Relaxed surfaces of IrGeAs (Pmn21)

Miller indices refer to the conventional cell with roughly a = 3.0 Å, b = 5.5 Å, c = 6.2 Å. A slab's termination, or an adsorbate's site, needn't be the most stable one. Unless it was free, the lattice is the bulk crystal's, which may come from another functional.

A (110) slab (8 As, 8 Ge and 8 Ir atoms), relaxed in r2SCAN:
24
Lattice="6.2623 0 0 0 6.2793 0 0 0 23.0084" pbc="T T F"
As 3.967 3.326 7.03
Ge 5.376 0.207 7.377
Ir 6.171 2.475 7.709
Ir 3.198 5.526 7.716
As 0.853 4.734 7.841
Ge 2.252 1.594 7.857
Ge 5.419 1.718 9.844
As 3.987 4.797 9.81
Ir 3.149 0.847 10.239
Ir 0.064 4.07 10.16
As 0.835 0.048 10.628
Ge 2.309 3.136 10.596
Ge 5.44 3.09 12.413
As 3.966 6.178 12.38
Ir 3.195 2.156 12.848
Ir 0.018 5.379 12.769
As 0.856 1.43 13.198
Ge 2.288 4.508 13.165
As 3.984 1.492 15.167
Ge 5.383 4.632 15.151
Ir 0.066 0.7 15.292
Ir 3.04 3.751 15.299
Ge 2.245 6.019 15.631
As 0.836 2.9 15.978

A (110) slab with H2O added as an adsorbate (8 As, 8 Ge, 2 H, 8 Ir and 1 O atoms), relaxed in r2SCAN with the first 12 atoms held:
27
Lattice="6.2623 0 0 0 6.2793 0 0 0 23.0084" pbc="T T F"
As 3.967 3.326 5.78
Ge 5.376 0.207 6.127
Ir 6.171 2.475 6.459
Ir 3.198 5.526 6.466
Ge 2.252 1.594 6.607
As 0.853 4.734 6.591
Ge 5.419 1.718 8.594
As 3.987 4.797 8.56
Ir 0.064 4.07 8.91
Ir 3.149 0.847 8.989
Ge 2.309 3.136 9.346
As 0.835 0.048 9.378
As 3.967 6.174 11.132
Ge 5.444 3.085 11.157
Ir 0.018 5.373 11.527
Ir 3.197 2.156 11.586
As 0.862 1.425 11.946
Ge 2.286 4.5 11.927
As 3.962 1.495 13.877
Ge 5.373 4.642 13.904
Ir 0.042 0.714 14.033
Ir 3.035 3.767 14.063
Ge 2.232 6.044 14.464
As 0.808 2.914 14.727
O 2.505 0.276 16.68
H 2.135 1.174 16.652
H 3.454 0.393 16.822

A (110) slab with H2O added as an adsorbate (8 As, 8 Ge, 2 H, 8 Ir and 1 O atoms), relaxed in r2SCAN with the first 12 atoms held:
27
Lattice="6.2623 0 0 0 6.2793 0 0 0 23.0084" pbc="T T F"
As 3.967 3.326 5.78
Ge 5.376 0.207 6.127
Ir 6.171 2.475 6.459
Ir 3.198 5.526 6.466
Ge 2.252 1.594 6.607
As 0.853 4.734 6.591
Ge 5.419 1.718 8.594
As 3.987 4.797 8.56
Ir 0.064 4.07 8.91
Ir 3.149 0.847 8.989
Ge 2.309 3.136 9.346
As 0.835 0.048 9.378
Ge 5.444 3.072 11.147
As 3.965 6.173 11.12
Ir 0.02 5.384 11.52
Ir 3.191 2.152 11.601
Ge 2.285 4.508 11.904
As 0.845 1.425 11.994
Ge 5.426 4.545 13.796
As 4.028 1.489 13.883
Ir 3.082 3.742 14.033
Ir 0.101 0.642 14.098
Ge 2.322 6.005 14.353
As 0.912 2.942 14.734
H 4.817 6.166 16.339
O 5.767 0.071 16.367
H 6.17 5.48 16.499

A (110) slab with NH3 added as an adsorbate (8 As, 8 Ge, 3 H, 8 Ir and 1 N atoms), relaxed in r2SCAN with the first 12 atoms held:
28
Lattice="6.2623 0 0 0 6.2793 0 0 0 23.0084" pbc="T T F"
As 3.967 3.326 5.78
Ge 5.376 0.207 6.127
Ir 6.171 2.475 6.459
Ir 3.198 5.526 6.466
Ge 2.252 1.594 6.607
As 0.853 4.734 6.591
Ge 5.419 1.718 8.594
As 3.987 4.797 8.56
Ir 0.064 4.07 8.91
Ir 3.149 0.847 8.989
Ge 2.309 3.136 9.346
As 0.835 0.048 9.378
As 3.968 6.175 11.118
Ge 5.447 3.073 11.151
Ir 0.02 5.391 11.518
Ir 3.186 2.153 11.597
Ge 2.286 4.507 11.903
As 0.839 1.428 12.018
Ge 5.421 4.512 13.8
As 4.001 1.449 13.858
Ir 3.077 3.706 14.027
Ir 0.069 0.565 14.12
Ge 2.305 5.96 14.355
As 0.902 2.917 14.725
N 5.772 0.149 16.233
H 4.777 6.235 16.306
H 0.008 5.624 16.601
H 5.991 0.964 16.797

A (110) slab with NH3 added as an adsorbate (8 As, 8 Ge, 3 H, 8 Ir and 1 N atoms), relaxed in r2SCAN with the first 12 atoms held:
28
Lattice="6.2623 0 0 0 6.2793 0 0 0 23.0084" pbc="T T F"
As 3.967 3.326 5.78
Ge 5.376 0.207 6.127
Ir 6.171 2.475 6.459
Ir 3.198 5.526 6.466
Ge 2.252 1.594 6.607
As 0.853 4.734 6.591
Ge 5.419 1.718 8.594
As 3.987 4.797 8.56
Ir 0.064 4.07 8.91
Ir 3.149 0.847 8.989
Ge 2.309 3.136 9.346
As 0.835 0.048 9.378
As 3.968 6.173 11.132
Ge 5.445 3.081 11.156
Ir 0.018 5.37 11.526
Ir 3.199 2.153 11.585
Ge 2.286 4.5 11.926
As 0.864 1.417 11.952
As 3.964 1.5 13.874
Ge 5.375 4.647 13.904
Ir 0.044 0.719 14.04
Ir 3.035 3.77 14.056
Ge 2.25 6.059 14.495
As 0.807 2.917 14.742
N 2.594 0.095 16.6
H 2.35 1.062 16.798
H 3.572 6.208 16.815
H 2.013 5.751 17.148
